Relaxed crystal structures

MoCl3 (R-3), relaxed in r2SCAN+rVV10:
{"group": "R-3", "cell": {"a": 6.009, "c": 17.703}, "sites": [["Mo", "6c", 0, 0, 0.3334], ["Cl", "18f", 0.3288, 0.3329, 0.2526]]}

MoCl3 (P-62m), relaxed in r2SCAN+rVV10:
{"group": "P-62m", "cell": {"a": 6.183, "c": 5.912}, "sites": [["Mo", "2e", 0, 0, 0.2374], ["Cl", "3f", 0.321, 0, 0], ["Cl", "3g", 0.692, 0, 0.5]]}

MoCl2F (C2/m), relaxed in r2SCAN+rVV10:
{"group": "C2/m", "cell": {"a": 5.469, "b": 9.883, "c": 6.13, "beta": 104.68}, "sites": [["Mo", "4g", 0, 0.1702, 0], ["F", "4i", 0.1849, 0, 0.1682], ["Cl", "8j", 0.2257, 0.3396, 0.2546]]}

LiMoCl4 (P2/c), relaxed in r2SCAN+rVV10:
{"group": "P2/c", "cell": {"a": 5.766, "b": 7.091, "c": 6.168, "beta": 93.37}, "sites": [["Mo", "2e", 0, 0.1321, 0.25], ["Li", "2f", 0.5, 0.6069, 0.25], ["Cl", "4g", 0.2403, 0.8821, 0.4328], ["Cl", "4g", 0.2489, 0.3715, 0.4189]]}

ScMoCl6 (P2/m), relaxed in r2SCAN+rVV10:
{"group": "P2/m", "cell": {"a": 6.216, "b": 10.458, "c": 6.278, "beta": 108.97}, "sites": [["Mo", "2i", 0, 0.1404, 0], ["Sc", "2j", 0.5, 0.3255, 0], ["Cl", "2m", 0.2576, 0, 0.2629], ["Cl", "2n", 0.7155, 0.5, 0.2475], ["Cl", "4o", 0.2403, 0.3142, 0.2281], ["Cl", "4o", 0.7583, 0.1608, 0.2383]]}

RhMoCl6 (P2/c), relaxed in r2SCAN+rVV10:
{"group": "P2/c", "cell": {"a": 6.119, "b": 10.434, "c": 5.957, "beta": 108.14}, "sites": [["Mo", "2e", 0, 0.0798, 0.25], ["Rh", "2e", 0, 0.4175, 0.25], ["Cl", "4g", 0.2327, 0.2549, 0.4791], ["Cl", "4g", 0.2482, 0.0823, -0.0026], ["Cl", "4g", 0.2262, 0.4256, 0.9966]]}

AlMoCl6 (P2/c), relaxed in r2SCAN+rVV10:
{"group": "P2/c", "cell": {"a": 6.173, "b": 10.448, "c": 5.915, "beta": 108.07}, "sites": [["Mo", "2e", 0, 0.0789, 0.25], ["Al", "2e", 0, 0.4178, 0.25], ["Cl", "4g", 0.2287, 0.2565, 0.4741], ["Cl", "4g", 0.2468, 0.0829, 0.9963], ["Cl", "4g", 0.2259, 0.4293, 1.0025]]}

AlMoCl6 (P-1), relaxed in r2SCAN+rVV10:
{"group": "P-1", "cell": {"a": 6.214, "b": 10.376, "c": 5.866, "alpha": 91.77, "beta": 108.14, "gamma": 90.25}, "sites": [["Mo", "2i", 0.0005, 0.073, 0.2151], ["Al", "2i", 0.0009, 0.4162, 0.2465], ["Cl", "2i", 0.2244, 0.2554, 0.462], ["Cl", "2i", 0.2271, 0.7483, 0.9915], ["Cl", "2i", 0.2676, 0.0882, 0.9993], ["Cl", "2i", 0.2265, 0.9204, 0.4984], ["Cl", "2i", 0.2249, 0.4311, -0.0011], ["Cl", "2i", 0.2262, 0.5724, 0.508]]}

CsMoCl3 (P-6m2), relaxed in r2SCAN+rVV10:
{"group": "P-6m2", "cell": {"a": 7.36, "c": 5.628}, "sites": [["Cs", "1a", 0, 0, 0], ["Cs", "1d", "1/3", "2/3", 0.5], ["Mo", "2i", "2/3", "1/3", 0.2112], ["Cl", "3j", 0.4936, 0.5064, 0], ["Cl", "3k", 0.8219, 0.1781, 0.5]]}

MoI2Cl (Amm2), relaxed in r2SCAN+rVV10:
{"group": "Amm2", "cell": {"a": 6.261, "b": 12.639, "c": 6.589}, "sites": [["Mo", "4c", 0.2343, 0, 0], ["Cl", "2a", 0, 0, 0.2941], ["Cl", "2b", 0.5, 0, 0.724], ["I", "4d", 0, 0.1561, 0.805], ["I", "4e", 0.5, 0.1511, 0.1865]]}

Cs3Mo2Cl9 (R3m), relaxed in r2SCAN+rVV10:
{"group": "R3m", "cell": {"a": 7.243, "c": 26.219}, "sites": [["Mo", "3a", 0, 0, 0.0527], ["Mo", "3a", 0, 0, 0.9466], ["Cs", "3a", 0, 0, 0.6676], ["Cs", "3a", 0, 0, 0.4539], ["Cs", "3a", 0, 0, 0.2173], ["Cl", "9b", 0.1659, 0.8341, -0.0002], ["Cl", "9b", 0.8428, 0.1572, 0.1049], ["Cl", "9b", 0.841, 0.159, 0.8956]]}
